Relaxed crystal structures

Ba3Ge4Te (R3c), relaxed in r2SCAN+rVV10:
{"group": "R3c", "cell": {"a": 9.271, "c": 22.318}, "sites": [["Te", "6a", 0, 0, 0], ["Ba", "18b", 0.4124, 0.0084, 0.2444], ["Ge", "6a", 0, 0, 0.3099], ["Ge", "18b", 0.1607, 0.1569, 0.2164]]}

Ba3Ge4Te (I4/mcm), relaxed in r2SCAN+rVV10:
{"group": "I4/mcm", "cell": {"a": 8.981, "c": 13.141}, "sites": [["Ba", "4a", 0, 0, 0.25], ["Ba", "8h", 0.1684, 0.6684, 0], ["Ge", "16l", 0.1042, 0.6042, 0.3151], ["Te", "4c", 0, 0, 0]]}

Ba2Ge2Te (I-42d), relaxed in r2SCAN+rVV10:
{"group": "I-42d", "cell": {"a": 11.451, "c": 12.13}, "sites": [["Ba", "16e", 0.0076, 0.3114, 0.9071], ["Ge", "16e", 1.0329, 0.1024, 0.0777], ["Te", "8d", 0.488, 0.25, 0.125]]}

Ba3Ge2Si2Te (I-42m), relaxed in r2SCAN+rVV10:
{"group": "I-42m", "cell": {"a": 8.948, "c": 13.114}, "sites": [["Ba", "4c", 0, 0.5, 0], ["Ba", "8i", 0.1678, 0.1678, 0.7488], ["Ge", "8i", 0.1045, 0.1045, 0.0651], ["Si", "8i", 0.0981, 0.0981, 0.4379], ["Te", "4d", 0, 0.5, 0.25]]}

Sr3Ge2Si2Te (I-42m), relaxed in r2SCAN+rVV10:
{"group": "I-42m", "cell": {"a": 8.536, "c": 12.571}, "sites": [["Sr", "4c", 0, 0.5, 0], ["Sr", "8i", 0.1678, 0.1678, 0.7494], ["Ge", "8i", 0.11, 0.11, 0.0674], ["Si", "8i", 0.1031, 0.1031, 0.4355], ["Te", "4d", 0, 0.5, 0.25]]}

KLiBa2Ge4Te (P-42m), relaxed in r2SCAN+rVV10:
{"group": "P-42m", "cell": {"a": 6.907, "c": 6.23}, "sites": [["Ge", "4n", 0.1373, 0.1373, 0.1312], ["Li", "1c", 0, 0, 0.5], ["K", "1d", 0.5, 0.5, 0], ["Te", "1b", 0.5, 0.5, 0.5], ["Ba", "2f", 0.5, 0, 0.5]]}

Ba3Ge2Si2Te (P21/m), relaxed in r2SCAN+rVV10:
{"group": "P2_1/m", "cell": {"a": 9.143, "b": 13.336, "c": 8.932, "beta": 89.92}, "sites": [["Te", "2c", 0, 0, 0.5], ["Te", "2b", 0.5, 0, 0], ["Ba", "2e", 0.4667, 0.25, 0.1119], ["Ba", "2e", 0.9685, 0.25, 0.3904], ["Ba", "4f", 0.2918, 0.0639, 0.7052], ["Ba", "4f", 0.7883, 0.0663, 0.7912], ["Ge", "4f", 0.0923, 0.1527, 0.0437], ["Ge", "2e", 0.0356, 0.25, 0.809], ["Ge", "2e", 0.8536, 0.25, 0.0322], ["Si", "4f", 0.5895, 0.1587, 0.4611], ["Si", "2e", 0.5313, 0.25, 0.683], ["Si", "2e", 0.3636, 0.25, 0.4729]]}

Ba3Ge2Si2Te (Cm), relaxed in r2SCAN+rVV10:
{"group": "Im", "cell": {"a": 8.926, "b": 12.635, "c": 9.349, "beta": 90.02}, "sites": [["Te", "4b", 0, 0.2504, 0.5], ["Ba", "2a", 0.4451, 0, 0.1173], ["Ba", "2a", 0.9447, 0, 0.3872], ["Ba", "4b", 0.2835, 0.1923, 0.7185], ["Ba", "4b", 0.7807, 0.1918, 0.7786], ["Ge", "4b", 0.0738, 0.1053, 0.0678], ["Ge", "2a", 0.0384, 0, 0.8395], ["Ge", "2a", 0.8327, 0, 0.0342], ["Si", "4b", 0.5713, 0.0985, 0.4355], ["Si", "2a", 0.5367, 0, 0.6518], ["Si", "2a", 0.3432, 0, 0.4692]]}
